Relaxed structures: P42/mnm IrO2(100) on P42/mnm MgSb2O6(100)

3 cells of IrO2(100) on 1 of MgSb2O6(100), with [010] along [010]; the film is strained by +4.0% and −2.4% in the plane and −1.6% along its normal. The learned potential PET-MAD placed the film on the substrate, for up to three pairs of terminations. DFT then relaxed up to 6 Å on each side of the interface, with the rest of the substrate held and the rest of the film rigid, and the same atoms of each slab alone.

The interface (18 Ir, 8 Mg, 84 O and 16 Sb atoms), relaxed in r2SCAN+rVV10:
126
Lattice="4.6503 0 0 0 9.2538 0 0 0 44.8" pbc="T T F"
O 2.917 2.961 6.511
O 2.921 6.292 6.512
O 3.145 0 6.641
Mg 2.368 4.627 7.485
Sb 2.409 1.557 7.62
Sb 2.41 7.695 7.62
O 1.311 0 8.345
O 1.269 3.017 8.457
O 1.268 6.237 8.456
O 3.679 1.556 9.096
O 3.696 4.627 9.062
O 3.677 7.698 9.097
Sb 4.636 3.082 9.947
Sb 4.635 6.173 9.947
Mg 0.024 0 9.974
O 0.886 4.628 10.824
O 0.942 1.589 10.857
O 0.942 7.665 10.857
O 3.221 0.001 11.412
O 3.256 3.043 11.375
O 3.256 6.211 11.376
Sb 2.325 1.55 12.291
Mg 2.325 4.627 12.291
Sb 2.325 7.703 12.291
O 1.437 0 13.179
O 1.404 3.041 13.211
O 1.404 6.212 13.211
O 3.729 1.585 13.695
O 3.762 4.627 13.727
O 3.729 7.668 13.695
Mg 0 0 14.616
Sb 0 3.076 14.616
Sb 0 6.177 14.616
O 0.921 1.585 15.537
O 0.888 4.627 15.504
O 0.921 7.668 15.537
O 3.246 3.041 16.02
O 3.246 6.212 16.02
O 3.213 0 16.053
Sb 2.325 1.55 16.941
Mg 2.325 4.627 16.941
Sb 2.325 7.703 16.941
O 1.437 0 17.829
O 1.404 3.041 17.862
O 1.404 6.212 17.862
O 3.729 1.585 18.345
O 3.729 7.668 18.345
O 3.762 4.627 18.378
Mg 0 0 19.266
Sb 0 3.076 19.266
Sb 0 6.177 19.266
O 0.923 1.591 20.187
O 0.888 4.627 20.153
O 0.923 7.663 20.187
O 3.209 0 20.706
O 3.252 3.036 20.675
O 3.252 6.218 20.675
Sb 2.32 1.546 21.593
Mg 2.342 4.627 21.594
Sb 2.32 7.707 21.593
O 1.424 0 22.478
O 1.412 3.045 22.514
O 1.412 6.21 22.514
O 3.715 1.584 22.997
O 3.715 7.67 22.996
O 3.805 4.627 23.056
Sb 0.011 3.046 23.915
Sb 0.011 6.208 23.915
Mg 4.621 0 23.953
O 0.91 4.627 24.825
O 0.871 1.572 24.852
O 0.871 7.682 24.852
O 3.13 0.001 25.348
O 3.217 3.076 25.308
O 3.217 6.179 25.308
Ir 2.311 1.531 26.225
Ir 2.351 4.627 26.237
Ir 2.311 7.724 26.225
O 1.413 0.001 27.091
O 1.458 3.089 27.096
O 1.458 6.166 27.096
O 3.759 1.534 27.548
O 3.79 4.627 27.54
O 3.759 7.72 27.548
Ir 4.646 0 28.417
Ir 0.008 3.084 28.407
Ir 0.008 6.17 28.407
O 0.881 1.542 29.283
O 0.887 4.627 29.277
O 0.881 7.712 29.283
O 3.212 0.001 29.748
O 3.212 3.085 29.74
O 3.212 6.171 29.74
Ir 2.32 1.544 30.611
Ir 2.322 4.627 30.611
Ir 2.32 7.711 30.611
O 1.415 0.001 31.46
O 1.415 3.085 31.46
O 1.415 6.17 31.46
O 3.742 1.543 31.968
O 3.742 4.628 31.968
O 3.742 7.713 31.968
Ir 0.001 0.005 32.816
Ir 0.001 3.09 32.816
Ir 0.001 6.174 32.816
O 0.884 1.546 33.709
O 0.884 4.631 33.709
O 0.884 7.715 33.709
O 3.201 0.004 34.13
O 3.201 3.089 34.13
O 3.201 6.173 34.13
Ir 2.329 1.547 35.027
Ir 2.329 4.632 35.027
Ir 2.329 7.716 35.027
O 1.517 0.005 35.99
O 1.517 3.09 35.99
O 1.517 6.174 35.99
O 3.769 1.546 36.337
O 3.769 4.63 36.337
O 3.769 7.715 36.337
Ir 0.031 0.005 37.21
Ir 0.031 3.089 37.21
Ir 0.031 6.174 37.21
O 0.532 1.547 38.259
O 0.532 4.631 38.259
O 0.532 7.716 38.259

The slab of P42/mnm MgSb2O6(100) alone (8 Mg, 48 O and 16 Sb atoms), relaxed in r2SCAN+rVV10:
72
Lattice="4.6503 0 0 0 9.2538 0 0 0 32" pbc="T T F"
O 2.917 2.961 6.734
O 2.921 6.292 6.735
O 3.145 0 6.864
Mg 2.368 4.627 7.708
Sb 2.409 1.557 7.842
Sb 2.41 7.695 7.842
O 1.311 0 8.568
O 1.269 3.017 8.68
O 1.268 6.237 8.679
O 3.679 1.556 9.319
O 3.696 4.627 9.285
O 3.677 7.698 9.32
Mg 0.024 0 10.197
Sb 4.636 3.082 10.17
Sb 4.635 6.173 10.169
O 0.886 4.628 11.047
O 0.942 1.589 11.08
O 0.942 7.665 11.08
O 3.221 0.001 11.635
O 3.256 3.043 11.598
O 3.256 6.211 11.599
Sb 2.325 1.55 12.513
Mg 2.325 4.627 12.513
Sb 2.325 7.703 12.513
O 1.437 0 13.402
O 1.404 3.041 13.434
O 1.404 6.212 13.434
O 3.729 1.585 13.918
O 3.729 7.668 13.918
O 3.762 4.627 13.95
Mg 0 0 14.838
Sb 0 3.076 14.838
Sb 0 6.177 14.838
O 0.888 4.627 15.727
O 0.921 1.585 15.759
O 0.921 7.668 15.759
O 3.246 3.041 16.243
O 3.246 6.212 16.243
O 3.213 0 16.275
Sb 2.325 1.55 17.163
Mg 2.325 4.627 17.163
Sb 2.325 7.703 17.163
O 1.437 0 18.052
O 1.404 3.041 18.084
O 1.404 6.212 18.084
O 3.729 1.585 18.568
O 3.762 4.627 18.6
O 3.729 7.668 18.568
Mg 0 0 19.489
Sb 0 3.076 19.489
Sb 0 6.177 19.489
O 0.934 1.586 20.4
O 0.896 4.627 20.362
O 0.934 7.668 20.4
O 3.267 3.036 20.912
O 3.267 6.218 20.912
O 3.213 0 20.952
Sb 2.312 1.546 21.826
Mg 2.346 4.627 21.802
Sb 2.312 7.708 21.826
O 1.379 0 22.711
O 1.349 3.064 22.671
O 1.348 6.191 22.672
O 3.595 1.621 23.308
O 3.595 7.634 23.308
O 3.636 4.627 23.427
Sb 0.087 3.074 24.148
Sb 0.087 6.181 24.149
Mg 0.042 0.001 24.292
O 0.847 4.627 25.098
O 0.594 1.677 25.257
O 0.594 7.578 25.257

The strained slab of P42/mnm IrO2(100) alone (18 Ir and 36 O atoms), relaxed in r2SCAN+rVV10:
54
Lattice="4.6503 0 0 0 9.2538 0 0 0 26.88" pbc="T T F"
O 2.986 0.002 6.988
O 2.986 3.086 6.988
O 2.986 6.171 6.988
Ir 2.332 1.544 7.961
Ir 2.332 4.628 7.961
Ir 2.332 7.713 7.961
O 1.424 0.001 8.817
O 1.424 3.086 8.818
O 1.424 6.171 8.817
O 3.862 1.544 9.153
O 3.862 4.628 9.153
O 3.862 7.713 9.153
Ir 4.647 0.001 10.137
Ir 4.647 3.086 10.136
Ir 4.647 6.17 10.137
O 0.847 1.544 11.047
O 0.847 4.628 11.047
O 0.847 7.713 11.047
O 3.172 0.001 11.442
O 3.172 3.086 11.441
O 3.172 6.17 11.442
Ir 2.305 1.543 12.342
Ir 2.305 4.628 12.342
Ir 2.305 7.712 12.342
O 1.402 0.001 13.191
O 1.402 3.086 13.191
O 1.402 6.17 13.191
O 3.729 1.544 13.698
O 3.729 4.628 13.698
O 3.729 7.713 13.698
Ir 4.638 0.005 14.546
Ir 4.638 3.09 14.546
Ir 4.638 6.175 14.546
O 0.871 1.546 15.44
O 0.871 4.631 15.44
O 0.871 7.716 15.44
O 3.188 0.005 15.861
O 3.188 3.089 15.861
O 3.188 6.174 15.861
Ir 2.317 1.548 16.758
Ir 2.317 4.632 16.758
Ir 2.317 7.717 16.758
O 1.504 0.005 17.721
O 1.504 3.09 17.721
O 1.504 6.175 17.721
O 3.756 1.546 18.067
O 3.756 4.631 18.067
O 3.756 7.715 18.067
Ir 0.018 0.005 18.941
Ir 0.018 3.09 18.941
Ir 0.018 6.174 18.941
O 0.519 1.547 19.99
O 0.519 4.632 19.99
O 0.519 7.717 19.99
